Relaxed crystal structures

LiAl2B4N (R-3m), relaxed in r2SCAN:
{"group": "R-3m", "cell": {"a": 2.951, "c": 27.408}, "sites": [["Li", "3a", 0, 0, 0], ["Al", "6c", 0, 0, 0.123], ["B", "6c", 0, 0, 0.3982], ["B", "6c", 0, 0, 0.2665], ["N", "3b", 0, 0, 0.5]]}

MgBeBN (P-3m1), relaxed in r2SCAN:
{"group": "P-3m1", "cell": {"a": 2.997, "c": 8.599}, "sites": [["Mg", "2c", 0, 0, 0.2039], ["Be", "2d", "1/3", "2/3", 0.5749], ["B", "2d", "1/3", "2/3", -0.0013], ["N", "2d", "1/3", "2/3", 0.3702]]}

MgBe3B2N2 (R3m), relaxed in r2SCAN:
{"group": "R3m", "cell": {"a": 2.964, "c": 24.683}, "sites": [["Mg", "3a", 0, 0, 0.0704], ["Be", "3a", 0, 0, 0.8119], ["Be", "3a", 0, 0, 0.5353], ["Be", "3a", 0, 0, 0.9441], ["B", "3a", 0, 0, 0.3241], ["B", "3a", 0, 0, 0.6576], ["N", "3a", 0, 0, 0.4552], ["N", "3a", 0, 0, 0.8795]]}

Be2BN (R-3m), relaxed in r2SCAN:
{"group": "R-3m", "cell": {"a": 2.943, "c": 23.494}, "sites": [["Be", "6c", 0, 0, 0.0555], ["Be", "6c", 0, 0, 0.1961], ["B", "6c", 0, 0, 0.3333], ["N", "6c", 0, 0, 0.1211]]}
